Relaxed structures from a DFT study of the C54 TiSi2(001) / 3 atomic planes of N-terminated rock-salt TiN(111) / bcc Mo(110) junction

They can include metastable forms and reference structures, such as a clean host or a free molecule. Learned potentials proposed many of the starting structures, and made any amorphous part.

One of the parted halves (70 Si and 35 Ti atoms, net moment 3.2 μB), relaxed in r2SCAN with the first 42 atoms held:
105
Lattice="8.1175 0 0 -3.7439 17.0986 0 0 0 36" pbc="T T F"
Ti 2.052 1.221 6.5
Si 4.787 1.224 6.508
Si 7.434 1.219 6.508
Si 0.773 3.667 6.508
Si 3.42 3.661 6.508
Ti 6.156 3.664 6.5
Si -0.594 6.104 6.508
Ti 2.142 6.107 6.5
Si 4.877 6.109 6.508
Ti -1.872 8.549 6.5
Si 3.51 8.547 6.508
Si 0.863 8.552 6.508
Si -0.504 10.989 6.508
Ti 2.232 10.992 6.5
Si 4.967 10.995 6.508
Ti -1.782 13.435 6.5
Si 0.953 13.437 6.508
Si 3.6 13.432 6.508
Si -3.06 15.88 6.508
Si -0.414 15.875 6.508
Ti 2.322 15.877 6.5
Ti 0 0 8.638
Si 2.735 0.003 8.63
Si 1.368 2.44 8.63
Ti 4.104 2.443 8.638
Si 6.839 2.445 8.63
Ti 0.09 4.885 8.638
Si 2.825 4.888 8.63
Si 5.472 4.883 8.63
Si -1.188 7.331 8.63
Si 1.458 7.325 8.63
Ti 4.194 7.328 8.638
Ti 0.18 9.771 8.638
Si 2.915 9.773 8.63
Si 5.562 9.768 8.63
Si -1.099 12.216 8.63
Si 1.548 12.211 8.63
Ti 4.284 12.213 8.638
Si -2.465 14.653 8.63
Ti 0.27 14.656 8.638
Si 3.005 14.659 8.63
Si 1.638 17.096 8.63
Ti 6.11 1.221 10.748
Ti 2.096 3.664 10.748
Ti 6.2 6.107 10.748
Ti 2.186 8.55 10.747
Ti -1.827 10.992 10.748
Ti 2.275 13.435 10.748
Ti -1.738 15.877 10.748
Si 0.734 1.238 10.768
Si 3.37 1.205 10.768
Si -0.644 3.647 10.768
Si 4.837 3.68 10.768
Si 0.823 6.123 10.768
Si 3.46 6.091 10.768
Si -0.554 8.533 10.768
Si 4.926 8.566 10.768
Si 0.913 11.008 10.767
Si 3.551 10.976 10.768
Si -0.465 13.419 10.767
Si 5.016 13.451 10.768
Si 1.002 15.894 10.768
Si 3.639 15.86 10.767
Si 2.766 2.444 12.868
Si 5.439 2.441 12.868
Si 1.425 4.885 12.867
Si 6.87 4.887 12.867
Si 2.858 7.332 12.868
Si 5.529 7.329 12.867
Si -1.157 9.773 12.868
Si 1.515 9.77 12.866
Si -2.499 12.213 12.867
Ti 0.224 12.213 12.95
Si 2.946 12.213 12.866
Si -1.069 14.656 12.867
Si 1.604 14.654 12.869
Si -2.41 17.096 12.868
Si 3.034 17.097 12.867
Ti 4.057 0 12.952
Ti 0.043 2.443 12.953
Ti 4.148 4.887 12.952
Ti 0.134 7.328 12.951
Ti 4.238 9.772 12.952
Ti 4.326 14.655 12.953
Ti 2.14 6.109 14.95
Si 7.359 1.071 15.006
Ti 2.051 1.22 14.95
Si 4.854 1.369 15.008
Si 3.349 3.52 15.008
Ti 6.153 3.666 14.952
Si 0.844 3.813 15.006
Si -0.667 5.961 15.007
Si 4.946 6.255 15.007
Si 3.437 8.408 15.008
Ti -1.872 8.55 14.952
Si 0.933 8.696 15.006
Si -0.572 10.847 15.008
Ti 2.229 10.993 14.951
Si 5.04 11.136 15.008
Si 3.525 13.287 15.007
Ti -1.783 13.434 14.952
Si 1.019 13.577 15.009
Si -0.485 15.728 15.006
Ti 2.318 15.877 14.954
Si -2.989 16.022 15.007

One of the parted halves (98 Mo, 36 N and 18 Ti atoms), relaxed in r2SCAN with the first 40 atoms held:
152
Lattice="8.1175 0 0 -3.7439 17.0986 0 0 0 36" pbc="T T F"
Mo 1.664 0.289 27.058
Mo 6.753 1.144 27.058
Mo 3.725 1.999 27.058
Mo 0.697 2.854 27.058
Mo 5.786 3.709 27.058
Mo 2.758 4.564 27.058
Mo -0.271 5.419 27.058
Mo 4.819 6.274 27.058
Mo 1.79 7.128 27.058
Mo -1.238 7.983 27.058
Mo 3.851 8.838 27.058
Mo 0.823 9.693 27.058
Mo -2.206 10.548 27.058
Mo 2.884 11.403 27.058
Mo -0.145 12.258 27.058
Mo 4.944 13.113 27.058
Mo 1.916 13.968 27.058
Mo -1.112 14.823 27.058
Mo 3.977 15.678 27.058
Mo 0.949 16.533 27.058
Mo 0.15 0.716 29.299
Mo 5.239 1.571 29.299
Mo 2.211 2.426 29.299
Mo 7.3 3.281 29.299
Mo 4.272 4.136 29.299
Mo 1.244 4.991 29.299
Mo 6.333 5.846 29.299
Mo 3.304 6.701 29.299
Mo 0.276 7.556 29.299
Mo 5.365 8.411 29.299
Mo 2.337 9.266 29.299
Mo -0.691 10.121 29.299
Mo 4.398 10.976 29.299
Mo 1.369 11.831 29.299
Mo -1.659 12.686 29.299
Mo 3.43 13.54 29.299
Mo 0.402 14.395 29.299
Mo -2.626 15.25 29.299
Mo 2.463 16.105 29.299
Mo -0.565 16.96 29.299
N 0.212 0.705 16.658
N 5.399 1.663 16.675
N 2.472 2.621 16.705
N -0.451 3.577 16.746
N 0.078 13.976 16.712
N -2.852 14.931 16.68
N 2.333 15.888 16.66
N -0.6 16.846 16.653
N 4.748 4.527 16.793
N 1.84 5.474 16.84
N 0.716 11.131 16.839
N -2.193 12.076 16.796
N 3.005 13.024 16.752
N -1.056 6.418 16.881
N 4.17 7.362 16.91
N 1.28 8.304 16.924
N -1.609 9.247 16.91
N 3.615 10.188 16.878
Ti 6.633 0.425 17.41
Ti 3.706 1.37 17.424
Ti 3.554 14.687 17.446
Ti 0.626 15.632 17.423
Ti -2.301 16.577 17.41
Ti 0.782 2.314 17.452
Ti 5.979 3.257 17.493
Ti 3.064 4.201 17.543
Ti 1.29 12.794 17.524
Ti -1.636 13.741 17.48
Ti 0.16 5.145 17.589
Ti 5.382 6.093 17.622
Ti 2.488 7.048 17.644
Ti 1.915 9.938 17.646
Ti -0.99 10.893 17.615
Ti 4.212 11.843 17.572
Ti -0.407 8.01 17.657
Ti 4.814 8.975 17.657
N 4.82 0.017 18.966
N 1.858 0.947 18.975
N 7.019 1.879 18.993
N 4.068 2.817 19.022
N 4.775 13.393 19.042
N 1.828 14.33 19.001
N -1.124 15.262 18.975
N 4.037 16.188 18.965
N 1.126 3.762 19.063
N 6.308 4.719 19.115
N 2.505 11.519 19.135
N -0.406 12.453 19.088
N 3.387 5.694 19.178
N 0.501 6.683 19.235
N 0.112 9.646 19.227
N 5.379 10.593 19.183
N 5.774 7.68 19.26
N 2.945 8.671 19.256
Mo 0.154 0.658 20.229
Mo 5.311 1.567 20.245
Mo -2.817 15.014 20.235
Mo 2.342 15.93 20.223
Mo -0.624 16.845 20.222
Mo 2.353 2.482 20.268
Mo -0.605 3.399 20.301
Mo 4.562 4.323 20.341
Mo 1.293 8.208 20.349
Mo -1.533 9.232 20.339
Mo 3.74 10.256 20.338
Mo 0.855 11.286 20.335
Mo -2.077 12.261 20.316
Mo 3.087 13.188 20.286
Mo 0.134 14.099 20.257
Mo 1.652 5.258 20.373
Mo -1.197 6.21 20.381
Mo 4.107 7.193 20.367
Mo 1.661 0.256 22.479
Mo 6.789 1.127 22.486
Mo 3.799 1.993 22.499
Mo 0.805 2.857 22.517
Mo 5.922 3.722 22.542
Mo 1.772 13.898 22.528
Mo -1.227 14.759 22.509
Mo 3.899 15.622 22.492
Mo 0.907 16.486 22.481
Mo 2.909 4.584 22.58
Mo -0.123 5.444 22.62
Mo 0.76 9.678 22.64
Mo 5.806 10.522 22.647
Mo 2.748 11.369 22.643
Mo -0.295 12.208 22.61
Mo 4.79 13.047 22.56
Mo 4.945 6.297 22.652
Mo 1.882 7.145 22.668
Mo -1.196 7.998 22.665
Mo 3.837 8.841 22.65
Mo 0.164 0.709 24.773
Mo 5.269 1.561 24.778
Mo 2.254 2.413 24.789
Mo 7.355 3.263 24.803
Mo 4.335 4.113 24.818
Mo 1.308 4.964 24.833
Mo 6.388 5.816 24.848
Mo 4.355 10.989 24.849
Mo 1.314 11.847 24.838
Mo -1.718 12.705 24.825
Mo 3.376 13.559 24.811
Mo 0.357 14.408 24.797
Mo -2.661 15.255 24.782
Mo 2.443 16.105 24.774
Mo -0.568 16.957 24.772
Mo 3.342 6.676 24.859
Mo 0.293 7.542 24.865
Mo 5.366 8.405 24.869
Mo 2.326 9.269 24.869
Mo -0.717 10.13 24.862

One of the parted halves (36 N, 70 Si and 53 Ti atoms), relaxed in r2SCAN with the first 42 atoms held:
159
Lattice="8.1175 0 0 -3.7439 17.0986 0 0 0 36" pbc="T T F"
Ti 2.052 1.221 6.5
Si 4.787 1.224 6.508
Si 7.434 1.219 6.508
Si 0.773 3.667 6.508
Si 3.42 3.661 6.508
Ti 6.156 3.664 6.5
Si -0.594 6.104 6.508
Ti 2.142 6.107 6.5
Si 4.877 6.109 6.508
Ti -1.872 8.549 6.5
Si 3.51 8.547 6.508
Si 0.863 8.552 6.508
Si -0.504 10.989 6.508
Ti 2.232 10.992 6.5
Si 4.967 10.995 6.508
Ti -1.782 13.435 6.5
Si 0.953 13.437 6.508
Si 3.6 13.432 6.508
Si -3.06 15.88 6.508
Si -0.414 15.875 6.508
Ti 2.322 15.877 6.5
Ti 0 0 8.638
Si 2.735 0.003 8.63
Si 1.368 2.44 8.63
Ti 4.104 2.443 8.638
Si 6.839 2.445 8.63
Ti 0.09 4.885 8.638
Si 2.825 4.888 8.63
Si 5.472 4.883 8.63
Si -1.188 7.331 8.63
Si 1.458 7.325 8.63
Ti 4.194 7.328 8.638
Ti 0.18 9.771 8.638
Si 2.915 9.773 8.63
Si 5.562 9.768 8.63
Si -1.099 12.216 8.63
Si 1.548 12.211 8.63
Ti 4.284 12.213 8.638
Si -2.465 14.653 8.63
Ti 0.27 14.656 8.638
Si 3.005 14.659 8.63
Si 1.638 17.096 8.63
Si 0.815 6.112 10.731
Ti -1.821 10.985 10.745
Ti 2.291 13.404 10.711
Si 5.05 13.395 10.737
Si 3.663 15.86 10.687
Si 0.73 1.204 10.795
Si 3.336 1.234 10.792
Ti 6.095 1.246 10.764
Si -0.657 3.649 10.783
Ti 2.092 3.654 10.772
Si 4.825 3.707 10.819
Si 3.458 6.095 10.817
Ti 6.199 6.105 10.796
Si 4.912 8.547 10.814
Si -0.583 8.584 10.77
Ti 2.168 8.585 10.759
Si 3.565 10.949 10.795
Si 0.91 11.022 10.783
Si -0.444 13.428 10.794
Ti -1.736 15.878 10.786
Si 0.994 15.879 10.759
Si 3.081 17 12.713
Si 1.406 4.929 12.826
Ti 0.144 7.371 12.816
Si 2.964 7.395 12.822
Si 2.91 12.171 12.848
Si 1.536 14.582 12.795
Ti 4.326 14.612 12.764
Ti 4.114 0.013 12.908
Si 2.816 2.422 12.924
Si -1.138 9.76 12.898
Si -2.527 12.184 12.863
Si 1.404 0.004 13.001
Ti 0.073 2.421 12.958
Si 5.377 2.452 12.951
Si 6.826 4.816 12.955
Si 5.531 7.318 12.996
Ti 4.282 9.757 13.034
Si 1.545 9.886 12.961
Ti 0.229 12.264 12.982
Si -1.014 14.683 12.967
Ti 4.121 4.915 13.087
Si -0.434 6.073 14.797
Si 3.803 13.19 14.769
Si 7.759 0.778 14.931
Ti 2.009 6.287 14.931
Si 0.689 8.849 14.868
Si -3.124 15.613 14.888
Ti 2.448 15.662 14.905
Si 5.306 1.027 14.964
Si 0.533 3.86 14.997
Si -0.138 15.932 15.04
Ti 6.147 3.468 15.199
Ti -1.824 8.438 15.174
Si 4.954 11.075 15.169
Ti 2.185 11.216 15.234
Ti -1.723 13.396 15.169
Si 0.864 13.613 15.26
Ti 2.165 1.185 15.419
Si 5.073 6.146 15.381
Si 3.582 8.903 15.482
Si 3.357 4.165 15.571
N 2.005 8.18 15.81
N -1.648 11.521 15.873
N 2.509 13.443 15.927
N -1.43 6.581 16.09
N 4.506 7.635 16.291
N -2.651 14.834 16.337
N 5.487 1.916 16.419
N 2.721 2.737 16.37
N 4.891 4.646 16.395
N -0.638 16.872 16.446
N 0.456 0.908 16.454
N -0.335 3.684 16.507
N 2.304 5.339 16.521
Si -0.492 10.411 16.459
N 3.916 10.426 16.487
N -0.15 13.684 16.7
N 2.19 16.094 16.681
N 1.03 10.955 16.962
Ti 2.473 7.204 17.695
N -1.246 9.464 17.677
Ti 3.349 14.673 17.729
Ti 0.184 5.184 17.819
Ti -2.317 16.587 17.891
Ti 6.571 0.391 18
Ti 3.728 1.444 17.96
Ti 0.742 2.349 17.955
Ti 6.02 3.298 18.016
Ti -1.711 13.735 18.012
Ti 0.574 15.657 18.015
Ti 5.377 6.172 18.065
Ti 3.025 4.311 18.228
N 0.709 7.022 18.22
Ti 4.885 9.011 18.25
Ti 0.986 12.711 18.176
Ti 3.91 11.573 18.346
N 4.559 13.245 18.262
N 2.971 8.832 18.503
N 4.057 16.197 18.582
N 2.007 1.109 18.664
N 7.202 2.062 18.743
N 6.65 4.995 18.695
N 3.62 5.995 18.704
Ti 1.548 9.988 18.746
N 1.768 14.343 18.691
N 4.863 0.17 18.796
N 4.319 3.031 18.777
N 1.268 4.04 18.784
N -1.203 15.306 18.766
Ti -0.591 8.074 19.015
N -0.662 12.421 19.038
N 5.709 7.656 19.185
N 2.253 11.593 19.212
N 5.027 10.512 19.412
Ti -1.261 10.77 19.496
N 0.093 9.514 19.984

One of the parted halves (100 Mo atoms), relaxed in r2SCAN with the first 40 atoms held:
100
Lattice="8.1175 0 0 -3.7439 17.0986 0 0 0 36" pbc="T T F"
Mo 1.664 0.289 27.058
Mo 6.753 1.144 27.058
Mo 3.725 1.999 27.058
Mo 0.697 2.854 27.058
Mo 5.786 3.709 27.058
Mo 2.758 4.564 27.058
Mo -0.271 5.419 27.058
Mo 4.819 6.274 27.058
Mo 1.79 7.128 27.058
Mo -1.238 7.983 27.058
Mo 3.851 8.838 27.058
Mo 0.823 9.693 27.058
Mo -2.206 10.548 27.058
Mo 2.884 11.403 27.058
Mo -0.145 12.258 27.058
Mo 4.944 13.113 27.058
Mo 1.916 13.968 27.058
Mo -1.112 14.823 27.058
Mo 3.977 15.678 27.058
Mo 0.949 16.533 27.058
Mo 0.15 0.716 29.299
Mo 5.239 1.571 29.299
Mo 2.211 2.426 29.299
Mo 7.3 3.281 29.299
Mo 4.272 4.136 29.299
Mo 1.244 4.991 29.299
Mo 6.333 5.846 29.299
Mo 3.304 6.701 29.299
Mo 0.276 7.556 29.299
Mo 5.365 8.411 29.299
Mo 2.337 9.266 29.299
Mo -0.691 10.121 29.299
Mo 4.398 10.976 29.299
Mo 1.369 11.831 29.299
Mo -1.659 12.686 29.299
Mo 3.43 13.54 29.299
Mo 0.402 14.395 29.299
Mo -2.626 15.25 29.299
Mo 2.463 16.105 29.299
Mo -0.565 16.96 29.299
Mo 0.149 0.717 20.424
Mo 5.237 1.572 20.425
Mo 2.21 2.426 20.426
Mo 7.299 3.28 20.425
Mo 4.27 4.136 20.425
Mo 1.242 4.991 20.426
Mo 6.332 5.846 20.426
Mo 3.304 6.7 20.425
Mo 0.275 7.556 20.424
Mo 5.364 8.411 20.425
Mo 2.337 9.265 20.426
Mo -0.692 10.119 20.425
Mo 4.397 10.976 20.425
Mo 1.369 11.831 20.426
Mo -1.659 12.686 20.425
Mo 3.429 13.539 20.425
Mo 0.401 14.395 20.424
Mo -2.628 15.25 20.425
Mo 2.462 16.105 20.427
Mo -0.567 16.958 20.425
Mo 1.663 0.289 22.565
Mo 6.752 1.144 22.565
Mo 3.724 1.999 22.565
Mo 0.696 2.853 22.566
Mo 5.785 3.708 22.565
Mo 2.757 4.563 22.566
Mo -0.272 5.418 22.565
Mo 4.817 6.273 22.565
Mo 1.789 7.128 22.565
Mo -1.239 7.983 22.565
Mo 3.85 8.838 22.565
Mo 0.822 9.693 22.565
Mo -2.206 10.548 22.565
Mo 2.883 11.403 22.565
Mo -0.146 12.258 22.565
Mo 4.944 13.113 22.565
Mo 1.915 13.967 22.565
Mo -1.113 14.823 22.565
Mo 3.976 15.678 22.565
Mo 0.948 16.532 22.565
Mo 0.149 0.716 24.816
Mo 5.239 1.571 24.816
Mo 2.21 2.426 24.816
Mo 7.3 3.281 24.817
Mo 4.271 4.136 24.816
Mo 1.243 4.991 24.816
Mo 6.332 5.846 24.816
Mo 3.304 6.701 24.816
Mo 0.276 7.556 24.816
Mo 5.365 8.411 24.816
Mo 2.337 9.266 24.816
Mo -0.692 10.121 24.816
Mo 4.397 10.975 24.816
Mo 1.369 11.831 24.816
Mo -1.659 12.685 24.816
Mo 3.43 13.541 24.816
Mo 0.401 14.395 24.816
Mo -2.627 15.25 24.816
Mo 2.462 16.105 24.816
Mo -0.566 16.96 24.816
